Relaxed structures from a DFT study of interstitial Ni at the C core of the basal 30° Shockley partial in SiC (P63mc)

They can include metastable forms and reference structures, such as a clean host or a free molecule. Learned potentials proposed many of the starting structures, and made any amorphous part.

The defect in the dipole's cell (C448NiSi448), relaxed in r2SCAN:
897
Lattice="19.1785 -20.1684 -0.681 18.2296 20.1684 0.7312 0 0 12.3107" pbc="T T T"
C 19.049 -2.833 0.149
Si 20.816 -2.2 0.128
C 15.371 -0.326 0.061
Si 11.834 0.295 0.098
C 17.27 -17.957 0.198
Si 20.837 -17.333 0.206
C 20.895 -5.353 0.24
Si 19.103 -4.728 0.222
C 13.718 -2.848 0.24
C 24.432 -2.8 0.184
Si 15.474 -2.216 0.171
Si 26.208 -2.137 0.198
C 10.15 -0.379 0.2
C 15.554 -15.434 0.288
C 20.891 -15.443 0.259
Si 19.116 -14.809 0.265
C 19.144 -12.913 0.294
C 24.503 -12.923 0.328
Si 15.586 -12.285 0.323
Si 20.928 -12.29 0.297
C 15.592 -10.4 0.32
C 20.934 -10.398 0.306
Si 17.369 -9.769 0.301
Si 22.715 -9.763 0.33
C 12.032 -7.885 0.345
C 17.359 -7.876 0.28
C 22.706 -7.862 0.321
Si 15.578 -7.255 0.291
Si 20.918 -7.244 0.284
C 15.553 -5.368 0.258
Si 13.771 -4.742 0.291
Si 24.473 -4.696 0.28
C 13.808 -12.902 0.362
C 10.259 -10.389 0.42
C 26.29 -10.401 0.396
Si 12.037 -9.769 0.368
Si 10.255 -7.272 0.399
Si 26.285 -7.21 0.399
C 10.25 -5.394 0.397
C 26.28 -5.299 0.363
Si 10.208 -2.253 0.363
Si 28.072 -9.764 0.464
C 28.067 -7.853 0.486
Si 8.478 -4.782 0.492
Si 29.895 -4.697 0.549
C 31.672 -5.348 0.602
C 8.475 -2.91 0.55
C 29.939 -2.8 0.607
C 3.215 -2.847 0.669
Si 4.993 -2.221 0.653
Si 31.752 -2.19 0.694
C 5.071 -0.327 0.758
C 31.879 -0.296 0.841
Si 3.323 0.309 0.784
Si 35.419 0.321 0.842
Si 8.594 0.286 0.899
Si 30.142 0.345 0.913
C 3.428 2.201 0.889
C 30.204 2.243 1.027
Si 7.042 2.811 0.986
Si 33.74 2.846 0.965
C 7.087 4.701 1.026
Si 5.303 5.344 0.984
C 8.831 2.165 1.082
Si 28.482 2.972 1.143
Si 32.019 5.376 1.07
Si 7.113 7.864 1.058
C 28.493 4.827 1.163
Si 10.713 5.324 1.169
Si 26.713 5.42 1.24
C 10.698 7.23 1.151
C 26.711 7.297 1.229
Si 12.48 7.864 1.224
Si 28.49 7.906 1.169
C 12.468 9.762 1.227
Si 24.927 10.398 1.222
C 24.927 12.278 1.213
C 25 2.252 1.315
C 12.509 4.699 1.283
C 23.185 4.752 1.322
Si 16.083 5.353 1.336
Si 21.408 5.372 1.343
C 16.056 7.249 1.292
C 21.386 7.263 1.311
Si 17.832 7.877 1.309
Si 23.156 7.895 1.284
C 17.82 9.766 1.296
C 23.151 9.774 1.264
Si 14.252 10.395 1.269
Si 19.598 10.398 1.293
C 14.254 12.294 1.288
C 19.602 12.291 1.299
Si 12.473 12.926 1.255
Si 17.827 12.915 1.311
Si 23.157 12.906 1.265
C 17.85 14.804 1.342
C 23.171 14.789 1.296
Si 16.08 15.439 1.343
Si 21.407 15.429 1.337
Si 25.074 0.352 1.437
C 14.356 2.196 1.432
C 19.71 2.215 1.427
Si 12.546 2.802 1.381
Si 17.923 2.837 1.427
Si 23.226 2.864 1.371
C 17.87 4.727 1.362
C 16.13 17.334 1.404
Si 17.919 17.963 1.421
C 23.343 -0.298 1.524
Si 19.805 0.32 1.528
C 17.999 19.859 1.5
C 18.053 -0.321 1.561
Si 14.468 0.3 1.597
C 19.93 -17.959 1.73
Si 18.166 -17.328 1.746
C 16.387 -2.843 1.711
C 21.729 -2.823 1.69
Si 18.145 -2.209 1.673
Si 23.5 -2.182 1.687
C 12.703 -0.345 1.685
C 18.217 -15.438 1.799
Si 16.448 -14.804 1.826
Si 21.791 -14.813 1.809
C 21.82 -12.915 1.836
Si 18.253 -12.289 1.836
C 18.261 -10.401 1.839
Si 20.039 -9.767 1.841
C 14.695 -7.879 1.839
C 20.03 -7.871 1.824
Si 18.246 -7.252 1.812
C 12.895 -5.378 1.849
C 18.223 -5.363 1.772
C 23.581 -5.335 1.82
Si 16.437 -4.737 1.779
Si 21.781 -4.718 1.773
C 27.206 -2.721 1.818
Si 12.831 -2.229 1.786
C 16.473 -12.911 1.854
Si 12.926 -12.274 1.91
Si 23.607 -12.292 1.863
C 12.929 -10.396 1.899
C 23.611 -10.395 1.877
Si 14.703 -9.77 1.862
Si 25.395 -9.758 1.925
C 9.363 -7.896 1.945
C 25.388 -7.847 1.927
Si 12.914 -7.263 1.872
Si 23.597 -7.23 1.865
Si 11.116 -4.755 1.923
Si 27.19 -4.653 1.908
C 11.074 -2.84 1.925
Si 9.366 -9.773 1.965
Si 7.587 -7.281 2.012
Si 28.966 -7.221 2.042
C 7.591 -5.408 2.034
C 28.975 -5.316 2.057
Si 5.831 -4.757 2.102
Si 7.635 -2.268 2.131
Si 29.051 -2.158 2.147
Si 32.58 -4.72 2.165
C 5.856 -2.864 2.169
C 32.63 -2.824 2.232
Si 2.341 -2.211 2.219
Si 34.429 -2.2 2.271
C 7.713 -0.376 2.322
C 2.41 -0.315 2.299
Si 0.661 0.318 2.322
Si 5.963 0.29 2.324
Si 27.635 0.55 2.349
C 34.519 -0.305 2.37
Si 32.762 0.33 2.406
C 29.274 -0.293 2.457
C 6.109 2.18 2.478
C 32.846 2.22 2.5
Si 4.334 2.825 2.452
C 4.392 4.717 2.505
Si 31.094 2.862 2.568
C 31.127 4.751 2.615
Si 8.004 5.319 2.589
C 8.012 7.228 2.604
C 27.622 2.369 2.706
Si 9.786 2.752 2.678
C 9.8 4.664 2.667
Si 29.372 5.419 2.693
C 29.379 7.296 2.7
Si 9.796 7.859 2.677
C 9.789 9.762 2.695
Si 25.854 2.917 2.825
C 25.83 4.79 2.797
Si 13.406 5.339 2.819
Si 24.057 5.396 2.844
C 13.381 7.239 2.777
C 24.046 7.28 2.82
Si 15.16 7.871 2.821
Si 20.496 7.883 2.848
Si 25.82 7.902 2.774
C 15.147 9.763 2.814
C 20.487 9.769 2.83
C 25.817 9.776 2.753
Si 11.572 10.399 2.757
Si 16.928 10.396 2.833
Si 22.263 10.399 2.807
C 11.57 12.305 2.78
C 16.932 12.292 2.845
C 22.266 12.287 2.806
Si 15.153 12.918 2.836
Si 20.494 12.912 2.838
C 11.613 2.143 2.909
C 22.36 2.229 2.929
C 15.199 4.719 2.878
C 20.531 4.735 2.894
Si 18.751 5.361 2.893
C 18.724 7.256 2.854
C 15.177 14.809 2.867
C 20.513 14.799 2.869
Si 18.746 15.435 2.89
C 18.789 17.328 2.949
C 26.054 -0.247 2.991
Si 22.447 0.334 3.043
C 17.048 2.208 2.977
Si 15.251 2.828 2.956
Si 20.582 2.847 2.951
C 15.42 -0.332 3.121
C 20.7 -0.312 3.086
Si 17.16 0.312 3.083
C 19.049 -2.834 3.227
Si 15.496 -2.221 3.242
Si 20.814 -2.199 3.207
C 17.271 -17.956 3.276
Si 20.83 -17.331 3.284
C 20.887 -15.441 3.337
Si 19.114 -14.808 3.344
C 15.565 -5.377 3.334
C 20.895 -5.354 3.318
Si 19.103 -4.729 3.3
C 13.75 -2.869 3.307
C 24.447 -2.787 3.261
Si 26.235 -2.117 3.282
Si 11.798 0.252 3.266
C 15.555 -15.433 3.365
C 13.808 -12.903 3.439
C 19.142 -12.913 3.372
C 24.502 -12.923 3.404
Si 15.587 -12.288 3.4
Si 20.926 -12.289 3.376
C 15.594 -10.404 3.396
C 20.933 -10.398 3.384
Si 12.038 -9.776 3.444
Si 17.371 -9.772 3.378
Si 22.714 -9.763 3.409
C 12.035 -7.895 3.421
C 17.363 -7.88 3.357
C 22.706 -7.863 3.4
Si 15.584 -7.261 3.368
Si 20.918 -7.245 3.363
C 26.282 -5.299 3.439
Si 13.786 -4.759 3.366
Si 24.478 -4.69 3.357
C 10.258 -10.391 3.497
C 26.29 -10.402 3.474
Si 28.072 -9.764 3.542
Si 10.253 -7.292 3.471
Si 26.285 -7.21 3.476
C 10.248 -5.425 3.469
C 28.067 -7.852 3.563
Si 8.476 -4.805 3.569
Si 29.893 -4.698 3.631
C 8.474 -2.936 3.629
Si 10.23 -2.328 3.56
C 31.672 -5.348 3.681
C 3.205 -2.85 3.741
C 29.935 -2.802 3.698
Si 4.979 -2.227 3.725
Si 31.748 -2.186 3.779
C 5.032 -0.332 3.818
C 31.86 -0.292 3.937
Si 3.299 0.311 3.852
Si 8.581 0.258 3.856
Si 35.42 0.322 3.921
Si 30.102 0.353 4.008
C 3.417 2.203 3.966
Si 33.741 2.847 4.043
C 10.22 -0.518 4.112
C 8.813 2.136 4.128
C 30.206 2.241 4.112
Si 7.033 2.801 4.054
C 7.085 4.695 4.101
Si 5.301 5.343 4.061
Si 32.02 5.375 4.147
Si 7.113 7.863 4.135
Si 28.476 2.928 4.23
C 28.488 4.803 4.244
Si 10.707 5.303 4.231
C 10.696 7.217 4.225
Si 28.489 7.906 4.246
C 12.51 4.693 4.347
Si 26.714 5.414 4.318
C 26.712 7.293 4.307
Si 12.478 7.86 4.299
C 12.467 9.759 4.305
C 23.15 9.772 4.34
Si 14.251 10.394 4.347
Si 24.927 10.394 4.298
C 24.926 12.273 4.289
Si 12.473 12.926 4.333
Si 23.156 12.902 4.34
C 25 2.261 4.39
Si 12.544 2.798 4.435
Si 23.227 2.865 4.447
C 17.871 4.727 4.44
C 23.185 4.752 4.399
Si 16.085 5.353 4.413
Si 21.408 5.372 4.421
C 16.057 7.249 4.37
C 21.386 7.263 4.388
Si 17.832 7.877 4.387
Si 23.156 7.894 4.361
C 17.82 9.766 4.374
Si 19.598 10.398 4.371
C 14.254 12.294 4.365
C 19.602 12.29 4.377
Si 17.827 12.915 4.389
C 17.85 14.804 4.42
C 23.167 14.784 4.369
Si 16.079 15.439 4.421
Si 21.403 15.426 4.412
Si 25.113 0.369 4.498
C 14.366 2.194 4.497
C 19.712 2.215 4.506
Si 17.926 2.837 4.505
C 16.129 17.334 4.482
Si 17.917 17.963 4.499
C 18.055 -0.32 4.646
C 23.363 -0.289 4.586
Si 14.545 0.297 4.646
Si 19.805 0.32 4.61
C 17.997 19.859 4.581
C 12.853 -0.368 4.716
C 19.933 -17.96 4.811
Si 18.168 -17.329 4.826
Si 21.783 -4.717 4.85
C 16.39 -2.845 4.793
C 21.732 -2.82 4.766
Si 18.148 -2.209 4.754
Si 23.505 -2.174 4.76
C 18.218 -15.439 4.878
Si 16.448 -14.805 4.905
Si 21.792 -14.813 4.887
C 16.472 -12.912 4.933
C 21.82 -12.915 4.914
Si 18.253 -12.29 4.915
Si 23.608 -12.295 4.941
C 18.261 -10.402 4.918
Si 14.709 -9.778 4.94
Si 20.04 -9.769 4.92
C 14.708 -7.896 4.917
C 20.031 -7.873 4.903
Si 12.932 -7.291 4.949
Si 18.247 -7.253 4.891
Si 23.598 -7.23 4.942
C 12.932 -5.425 4.925
C 18.224 -5.365 4.851
C 23.582 -5.335 4.895
Si 16.44 -4.739 4.858
C 27.197 -2.731 4.899
Si 12.878 -2.266 4.85
Si 12.926 -12.275 4.988
C 12.931 -10.399 4.977
C 23.612 -10.397 4.956
Si 9.366 -9.777 5.044
Si 25.395 -9.76 5.002
C 9.364 -7.902 5.025
C 25.388 -7.847 5.005
Si 11.157 -4.849 4.991
Si 27.188 -4.657 4.986
C 11.174 -3.02 4.975
Si 7.586 -7.291 5.088
Si 28.965 -7.223 5.12
C 7.584 -5.424 5.106
C 28.973 -5.32 5.135
Si 5.824 -4.77 5.176
Si 32.582 -4.722 5.242
C 5.833 -2.884 5.237
Si 7.596 -2.278 5.173
Si 29.022 -2.147 5.226
C 7.585 -0.388 5.228
C 32.636 -2.827 5.308
Si 2.341 -2.213 5.298
Si 34.432 -2.2 5.348
C 2.416 -0.317 5.383
C 34.527 -0.306 5.447
Si 0.663 0.317 5.404
Si 5.913 0.289 5.375
C 29.162 -0.262 5.518
Si 32.774 0.332 5.476
C 6.094 2.179 5.548
Si 4.33 2.827 5.527
C 32.85 2.222 5.577
Si 31.098 2.864 5.643
C 4.391 4.717 5.582
Si 9.803 2.724 5.728
C 9.802 4.645 5.738
C 31.129 4.752 5.692
Si 8.007 5.308 5.661
C 8.012 7.221 5.68
C 10.248 -0.532 5.832
C 27.593 2.372 5.779
Si 29.374 5.421 5.763
C 29.379 7.296 5.775
Si 9.796 7.853 5.75
C 9.789 9.758 5.771
C 25.816 9.774 5.831
Si 11.571 10.396 5.834
Si 25.839 2.928 5.9
C 25.824 4.797 5.877
Si 13.404 5.335 5.891
Si 24.053 5.399 5.922
C 13.38 7.236 5.852
C 18.724 7.255 5.932
C 24.043 7.282 5.898
Si 15.159 7.869 5.897
Si 20.496 7.883 5.926
Si 25.819 7.901 5.851
C 15.146 9.762 5.892
C 20.487 9.768 5.908
Si 16.928 10.395 5.911
Si 22.263 10.398 5.885
C 11.57 12.303 5.858
C 16.932 12.291 5.923
C 22.266 12.285 5.884
Si 15.153 12.916 5.914
Si 20.494 12.911 5.916
C 15.178 14.808 5.945
C 20.512 14.797 5.947
C 25.948 -0.285 6.047
C 11.646 2.152 5.967
C 22.364 2.229 6.008
Si 15.252 2.827 6.027
Si 20.583 2.846 6.03
C 15.199 4.717 5.953
C 20.532 4.735 5.972
Si 18.751 5.361 5.971
Si 18.746 15.434 5.968
C 18.789 17.328 6.028
Si 22.459 0.335 6.114
Si 27.59 0.554 6.143
C 17.048 2.208 6.054
C 15.419 -0.331 6.215
C 20.709 -0.311 6.164
Si 11.877 0.257 6.163
Si 17.16 0.312 6.173
C 19.051 -2.833 6.307
C 24.431 -2.8 6.34
Si 15.499 -2.22 6.327
Si 20.817 -2.199 6.285
C 17.271 -17.957 6.355
Si 20.84 -17.335 6.366
C 15.554 -15.434 6.444
C 20.893 -15.444 6.416
Si 19.117 -14.81 6.423
C 17.364 -7.88 6.436
Si 15.585 -7.262 6.446
Si 20.918 -7.245 6.44
C 15.567 -5.378 6.414
C 20.896 -5.354 6.396
Si 13.787 -4.762 6.445
Si 19.104 -4.729 6.379
Si 24.472 -4.696 6.435
C 13.754 -2.87 6.396
Si 10.253 -2.346 6.443
Si 26.208 -2.137 6.353
C 13.807 -12.903 6.518
C 19.144 -12.914 6.45
C 24.505 -12.93 6.482
Si 15.587 -12.288 6.48
Si 20.929 -12.292 6.455
C 15.594 -10.405 6.478
C 20.934 -10.4 6.463
Si 12.04 -9.779 6.524
Si 17.371 -9.773 6.457
Si 22.715 -9.765 6.487
C 12.038 -7.9 6.5
C 22.706 -7.863 6.478
C 10.254 -5.441 6.546
C 26.28 -5.299 6.518
C 10.258 -10.393 6.577
C 26.29 -10.405 6.552
Si 28.072 -9.766 6.619
C 28.067 -7.854 6.641
Si 10.255 -7.301 6.555
Si 26.285 -7.211 6.554
Si 8.485 -4.815 6.624
C 8.495 -2.955 6.648
Si 8.652 0.172 6.627
Si 29.895 -4.697 6.704
C 31.673 -5.349 6.758
C 3.207 -2.853 6.82
C 29.939 -2.8 6.763
Si 4.985 -2.236 6.801
Si 31.753 -2.19 6.85
C 5.049 -0.343 6.905
Si 3.314 0.306 6.941
C 31.88 -0.296 6.996
Si 35.419 0.321 7.001
Si 30.142 0.345 7.068
C 3.434 2.196 7.051
Si 7.049 2.783 7.109
Si 33.741 2.846 7.122
Si 5.308 5.334 7.136
C 8.819 2.089 7.163
C 30.204 2.243 7.183
C 7.095 4.681 7.175
Si 32.019 5.375 7.226
Si 7.115 7.858 7.212
Si 28.482 2.972 7.298
C 28.493 4.827 7.318
Si 10.71 5.301 7.299
C 10.695 7.213 7.3
Si 28.489 7.903 7.325
C 12.511 4.695 7.423
Si 26.712 5.419 7.395
C 16.056 7.248 7.448
C 26.71 7.296 7.385
Si 12.478 7.857 7.375
Si 23.156 7.894 7.439
C 12.467 9.757 7.382
C 23.15 9.773 7.419
Si 14.251 10.392 7.424
Si 19.598 10.397 7.449
Si 24.927 10.394 7.378
C 14.253 12.293 7.443
C 24.928 12.273 7.37
Si 12.473 12.925 7.41
Si 23.156 12.899 7.419
C 23.166 14.778 7.448
C 25 2.252 7.471
Si 12.561 2.802 7.499
Si 23.226 2.864 7.528
C 17.87 4.726 7.518
C 23.185 4.752 7.478
Si 16.083 5.352 7.49
Si 21.407 5.371 7.5
C 21.386 7.263 7.467
Si 17.831 7.877 7.465
C 17.819 9.765 7.452
C 19.603 12.29 7.456
Si 17.828 12.914 7.467
C 17.851 14.804 7.498
Si 16.08 15.439 7.499
Si 21.404 15.424 7.49
Si 25.074 0.352 7.593
C 14.366 2.194 7.569
C 19.71 2.215 7.584
Si 17.923 2.837 7.583
C 16.129 17.334 7.561
Si 17.919 17.962 7.579
C 18.056 -0.32 7.728
C 23.343 -0.298 7.681
Si 14.483 0.298 7.715
Si 19.806 0.32 7.689
C 17.998 19.858 7.663
C 21.729 -2.823 7.848
Si 18.147 -2.209 7.834
Si 23.5 -2.182 7.844
C 12.728 -0.353 7.764
C 19.936 -17.962 7.888
Si 18.17 -17.33 7.903
C 18.224 -5.364 7.93
Si 16.438 -4.737 7.937
Si 21.781 -4.718 7.929
C 16.389 -2.843 7.875
Si 12.836 -2.242 7.916
C 18.219 -15.44 7.955
Si 16.449 -14.805 7.983
Si 21.802 -14.822 7.965
C 16.473 -12.912 8.011
C 21.825 -12.922 7.992
Si 18.254 -12.29 7.993
Si 23.612 -12.3 8.018
C 18.261 -10.402 7.997
C 23.613 -10.401 8.034
Si 14.705 -9.772 8.018
Si 20.04 -9.769 7.997
C 14.699 -7.884 7.994
C 20.03 -7.872 7.981
Si 12.919 -7.271 8.026
Si 18.247 -7.252 7.969
Si 23.597 -7.231 8.021
C 12.905 -5.391 8.002
C 23.581 -5.335 7.976
C 11.094 -2.895 8.021
C 27.206 -2.721 7.973
Si 12.926 -12.274 8.068
C 12.929 -10.397 8.058
Si 9.366 -9.775 8.125
Si 25.395 -9.761 8.079
C 9.364 -7.899 8.107
C 25.388 -7.849 8.082
Si 11.126 -4.783 8.056
Si 27.191 -4.654 8.063
C 7.702 -0.505 8.069
Si 7.589 -7.281 8.168
Si 28.966 -7.222 8.197
C 7.594 -5.408 8.185
C 28.975 -5.317 8.212
Si 7.641 -2.321 8.211
Si 5.828 -4.77 8.251
Si 32.581 -4.721 8.32
C 5.852 -2.888 8.306
Si 29.051 -2.158 8.303
C 32.631 -2.824 8.388
Si 2.347 -2.214 8.376
Si 34.43 -2.201 8.427
Si 6.025 0.254 8.435
C 2.423 -0.319 8.464
C 34.519 -0.306 8.528
Si 0.669 0.316 8.483
Si 27.635 0.55 8.504
C 29.274 -0.293 8.613
Si 32.761 0.33 8.562
C 6.168 2.151 8.637
Si 4.365 2.806 8.613
C 32.846 2.22 8.656
Si 31.094 2.862 8.724
C 4.409 4.701 8.661
Si 8.008 5.302 8.739
C 9.808 4.66 8.821
C 31.127 4.751 8.771
Si 29.372 5.419 8.849
C 8.013 7.215 8.758
Si 9.796 7.851 8.827
C 9.789 9.756 8.848
Ni 8.792 0.763 8.862
C 27.622 2.369 8.862
Si 9.895 2.772 8.857
C 13.379 7.236 8.93
C 29.379 7.296 8.857
Si 25.82 7.902 8.93
C 25.817 9.775 8.91
Si 11.571 10.395 8.911
C 11.57 12.302 8.935
C 11.686 2.173 9.047
Si 25.854 2.918 8.981
C 15.195 4.716 9.031
C 25.83 4.79 8.953
Si 13.403 5.336 8.97
Si 18.749 5.361 9.049
Si 24.057 5.396 9
C 18.723 7.255 9.01
C 24.045 7.28 8.976
Si 15.159 7.869 8.975
Si 20.496 7.883 9.003
C 15.146 9.761 8.969
C 20.487 9.768 8.986
Si 16.928 10.395 8.989
Si 22.263 10.399 8.964
C 16.932 12.291 9.001
C 22.267 12.286 8.964
Si 15.153 12.917 8.991
Si 20.495 12.912 8.995
C 15.177 14.809 9.022
C 20.515 14.798 9.027
Si 18.748 15.434 9.046
C 26.055 -0.247 9.146
C 17.042 2.207 9.132
C 22.359 2.229 9.086
Si 15.247 2.825 9.107
Si 20.58 2.847 9.108
C 20.53 4.735 9.05
C 18.793 17.328 9.106
C 20.699 -0.312 9.246
Si 17.14 0.311 9.243
Si 22.446 0.335 9.201
C 15.384 -0.328 9.281
Si 11.814 0.274 9.27
C 17.271 -17.957 9.431
Si 20.845 -17.339 9.439
C 19.048 -2.833 9.387
C 24.448 -2.788 9.417
Si 15.479 -2.217 9.399
Si 20.813 -2.199 9.365
Si 26.236 -2.117 9.437
C 15.555 -15.434 9.521
C 20.895 -15.447 9.492
Si 19.119 -14.811 9.499
C 19.145 -12.915 9.527
Si 20.93 -12.293 9.531
C 20.934 -10.4 9.54
Si 17.369 -9.77 9.534
C 17.36 -7.877 9.513
Si 15.579 -7.256 9.524
Si 20.917 -7.244 9.518
C 15.556 -5.37 9.49
C 20.895 -5.354 9.475
Si 13.774 -4.746 9.521
Si 19.102 -4.728 9.458
Si 24.479 -4.69 9.512
C 13.725 -2.852 9.466
C 10.148 -0.466 9.492
C 13.809 -12.903 9.596
C 24.51 -12.936 9.56
Si 15.587 -12.286 9.557
C 15.593 -10.401 9.554
C 26.291 -10.404 9.628
Si 12.037 -9.77 9.602
Si 22.715 -9.765 9.563
C 12.032 -7.886 9.578
C 22.705 -7.864 9.555
Si 10.253 -7.275 9.629
Si 26.285 -7.211 9.63
C 10.246 -5.398 9.623
C 26.282 -5.299 9.594
Si 10.197 -2.298 9.574
C 10.258 -10.388 9.655
Si 28.073 -9.766 9.696
C 28.067 -7.854 9.717
Si 8.469 -4.783 9.723
C 31.672 -5.349 9.836
Si 29.893 -4.698 9.786
C 8.451 -2.905 9.773
C 3.222 -2.848 9.897
C 29.935 -2.802 9.853
Si 5.007 -2.232 9.874
Si 31.747 -2.186 9.934
C 5.106 -0.338 9.967
Si 3.344 0.302 10.006
C 31.859 -0.292 10.092
Si 35.422 0.321 10.077
C 3.441 2.193 10.124
Si 30.102 0.353 10.163
Si 7.095 2.758 10.241
Si 33.741 2.846 10.198
Si 5.318 5.325 10.217
C 30.206 2.241 10.267
C 7.115 4.666 10.261
Si 32.021 5.375 10.303
Si 7.117 7.86 10.29
C 8.963 2.127 10.404
Si 28.476 2.928 10.385
C 28.488 4.803 10.4
Si 10.715 5.316 10.397
C 10.696 7.222 10.379
Si 28.489 7.908 10.403
C 24.929 12.279 10.448
C 25 2.261 10.545
C 12.512 4.701 10.507
Si 26.715 5.415 10.473
C 16.054 7.247 10.526
C 21.386 7.264 10.544
C 26.712 7.294 10.463
Si 12.48 7.86 10.454
Si 17.831 7.876 10.542
Si 23.156 7.895 10.516
C 12.468 9.759 10.46
C 17.819 9.765 10.529
C 23.151 9.774 10.497
Si 14.252 10.394 10.502
Si 19.598 10.398 10.527
Si 24.928 10.398 10.456
C 14.254 12.293 10.521
C 19.603 12.29 10.533
Si 12.473 12.925 10.488
Si 17.828 12.915 10.544
Si 23.158 12.903 10.498
C 23.172 14.784 10.528
Si 12.564 2.81 10.601
Si 23.226 2.865 10.602
C 17.867 4.725 10.596
C 23.185 4.753 10.555
Si 16.08 5.35 10.569
Si 21.407 5.372 10.576
C 17.851 14.804 10.576
Si 16.081 15.439 10.576
Si 21.41 15.427 10.568
C 16.131 17.334 10.638
C 23.363 -0.289 10.741
Si 25.113 0.369 10.653
C 14.364 2.197 10.658
C 19.706 2.215 10.662
Si 17.919 2.836 10.662
Si 17.921 17.962 10.655
C 18.002 19.858 10.738
C 18.038 -0.32 10.803
Si 14.476 0.3 10.803
Si 19.795 0.319 10.766
C 21.733 -2.82 10.922
Si 18.138 -2.208 10.91
Si 23.505 -2.174 10.916
C 12.73 -0.339 10.867
Si 9.231 0.167 10.9
C 19.937 -17.962 10.963
Si 18.17 -17.331 10.979
C 18.219 -15.44 11.032
Si 21.797 -14.815 11.041
Si 18.244 -7.25 11.046
C 18.218 -5.362 11.007
Si 16.431 -4.733 11.014
Si 21.783 -4.716 11.005
C 16.375 -2.839 10.95
Si 12.826 -2.228 11.002
Si 16.449 -14.805 11.06
C 16.473 -12.911 11.088
C 21.823 -12.917 11.069
Si 12.926 -12.272 11.144
Si 18.254 -12.289 11.07
Si 23.611 -12.297 11.094
C 12.928 -10.393 11.134
C 18.26 -10.401 11.073
C 23.613 -10.399 11.109
Si 14.704 -9.769 11.096
Si 20.039 -9.768 11.074
C 14.696 -7.881 11.072
C 20.028 -7.871 11.058
Si 12.917 -7.264 11.104
Si 23.598 -7.23 11.096
C 12.902 -5.384 11.081
C 23.582 -5.335 11.05
Si 11.125 -4.769 11.145
Si 27.188 -4.657 11.141
C 11.091 -2.892 11.122
C 27.197 -2.731 11.054
Si 9.367 -9.767 11.201
Si 25.395 -9.759 11.156
C 9.366 -7.885 11.183
C 25.389 -7.847 11.159
Si 7.588 -7.275 11.248
Si 28.965 -7.223 11.275
C 7.591 -5.402 11.271
C 28.973 -5.32 11.29
Si 5.83 -4.758 11.335
Si 32.582 -4.722 11.397
C 5.847 -2.869 11.401
Si 7.61 -2.251 11.369
Si 29.022 -2.147 11.382
C 32.636 -2.827 11.463
Si 2.353 -2.212 11.452
Si 34.432 -2.2 11.503
C 2.438 -0.317 11.533
Si 5.973 0.294 11.542
C 7.657 -0.377 11.626
C 34.526 -0.306 11.601
Si 0.675 0.315 11.556
Si 32.773 0.331 11.63
C 29.162 -0.262 11.674
C 6.125 2.179 11.718
C 32.85 2.221 11.732
Si 4.347 2.823 11.685
C 4.399 4.714 11.738
Si 31.098 2.864 11.798
C 31.129 4.752 11.847
Si 8.013 5.318 11.826
C 8.013 7.227 11.837
C 27.593 2.372 11.935
C 9.815 4.689 11.918
Si 29.374 5.422 11.918
C 29.38 7.298 11.93
Si 9.798 7.857 11.909
C 9.79 9.761 11.926
Si 9.849 2.798 11.958
C 25.824 4.797 12.032
C 13.379 7.238 12.011
Si 25.821 7.904 12.007
C 15.146 9.762 12.047
C 25.819 9.779 11.987
Si 11.572 10.398 11.99
Si 22.263 10.4 12.041
C 11.57 12.304 12.013
C 22.267 12.288 12.041
C 11.662 2.186 12.146
Si 25.839 2.928 12.055
C 15.195 4.716 12.113
C 20.531 4.735 12.127
Si 13.402 5.337 12.056
Si 18.75 5.361 12.126
Si 24.054 5.4 12.078
C 18.724 7.255 12.087
C 24.045 7.283 12.053
Si 15.159 7.87 12.054
Si 20.497 7.883 12.081
C 20.487 9.769 12.064
Si 16.928 10.395 12.066
C 16.932 12.291 12.078
Si 15.154 12.917 12.069
Si 20.495 12.913 12.072
C 15.178 14.808 12.099
C 20.516 14.8 12.103
Si 18.749 15.435 12.123
C 25.948 -0.285 12.202
C 17.04 2.207 12.213
C 22.362 2.229 12.162
Si 15.245 2.825 12.193
Si 20.582 2.846 12.184
C 18.796 17.33 12.183
C 20.707 -0.312 12.316
Si 17.133 0.312 12.326
Si 22.457 0.335 12.267
Si 27.59 0.554 12.298
